Relaxed structures: F-43m GaP(110) on Fm-3m K2Se(110)

2 cells of GaP(110) on 1 of K2Se(110), with [001] along [1-10]; the film is strained by −0.6% and −0.6% in the plane and +0.5% along its normal. The learned potential PET-MAD placed the film on the substrate, for up to three pairs of terminations. DFT then relaxed up to 6 Å on each side of the interface, with the rest of the substrate held and the rest of the film rigid, and the same atoms of each slab alone.

The interface (20 Ga, 14 K, 20 P and 7 Se atoms), relaxed in r2SCAN+rVV10:
61
Lattice="5.3996 0 0 0 7.6361 0 0 0 50.4" pbc="T T F"
K 2.695 1.771 7.21
K 2.695 5.866 7.206
Se 5.392 7.634 7.347
Se 2.693 3.818 9.804
K 5.395 1.921 9.919
K 5.396 5.715 9.923
Se 0 0 12.571
K 2.7 1.909 12.571
K 2.7 5.727 12.571
K 0 1.909 15.27
Se 2.7 3.818 15.27
K 0 5.727 15.27
Se 0 0 17.97
K 2.7 1.909 17.97
K 2.7 5.727 17.97
K 0.094 2.016 20.541
Se 2.717 3.814 20.614
K 5.344 5.751 20.728
K 3.091 1.267 22.721
Se 0.443 0.021 23.258
K 1.677 4.565 23.747
P 3.665 2.342 25.521
P 3.623 6.136 25.547
Ga 5.024 0.377 25.563
Ga 4.715 4.252 26.19
P 1.023 0.4 27.489
Ga 2.42 2.266 27.524
P 1.097 4.217 27.631
Ga 2.419 6.165 27.553
Ga 5.123 0.407 29.473
P 3.738 2.299 29.489
Ga 5.084 4.217 29.535
P 3.746 6.143 29.502
P 1.052 0.403 31.43
Ga 2.409 2.311 31.43
P 1.052 4.221 31.43
Ga 2.409 6.129 31.43
Ga 5.109 0.402 33.36
P 3.752 2.312 33.361
Ga 5.109 4.22 33.36
P 3.752 6.13 33.361
P 1.052 0.403 35.291
Ga 2.409 2.311 35.291
P 1.052 4.221 35.291
Ga 2.409 6.129 35.291
Ga 5.109 0.402 37.221
P 3.752 2.312 37.221
Ga 5.109 4.22 37.221
P 3.752 6.13 37.221
Ga 2.394 2.311 39.124
Ga 2.394 6.129 39.124
P 1.029 0.402 39.165
P 1.029 4.22 39.165
P 3.75 2.309 41.058
P 3.75 6.127 41.058
Ga 5.111 0.4 41.151
Ga 5.111 4.218 41.151
Ga 2.029 2.307 42.609
Ga 2.029 6.125 42.609
P 0.887 0.397 43.217
P 0.887 4.215 43.217

The strained slab of F-43m GaP(110) alone (20 Ga and 20 P atoms), relaxed in r2SCAN+rVV10:
40
Lattice="5.3996 0 0 0 7.6361 0 0 0 32" pbc="T T F"
P 3.583 2.31 7.11
P 3.583 6.129 7.11
Ga 4.724 0.402 7.715
Ga 4.724 4.22 7.715
Ga 2.408 2.313 9.175
Ga 2.408 6.132 9.175
P 1.048 0.405 9.265
P 1.048 4.223 9.264
Ga 5.093 0.407 11.2
P 3.728 2.316 11.16
Ga 5.093 4.225 11.2
P 3.728 6.133 11.16
P 1.052 0.407 13.103
Ga 2.409 2.316 13.103
P 1.052 4.225 13.103
Ga 2.409 6.134 13.103
Ga 5.109 0.407 15.034
P 3.752 2.316 15.034
Ga 5.109 4.225 15.034
P 3.752 6.134 15.034
P 1.052 0.407 16.964
Ga 2.409 2.316 16.964
P 1.052 4.225 16.964
Ga 2.409 6.134 16.964
Ga 5.109 0.407 18.894
P 3.752 2.316 18.895
Ga 5.109 4.225 18.894
P 3.752 6.134 18.895
P 1.029 0.407 20.838
Ga 2.393 2.316 20.797
P 1.029 4.225 20.838
Ga 2.393 6.134 20.797
P 3.75 2.314 22.731
P 3.75 6.132 22.731
Ga 5.111 0.405 22.824
Ga 5.111 4.223 22.824
Ga 2.028 2.312 24.282
Ga 2.028 6.13 24.282
P 0.887 0.402 24.89
P 0.887 4.22 24.89
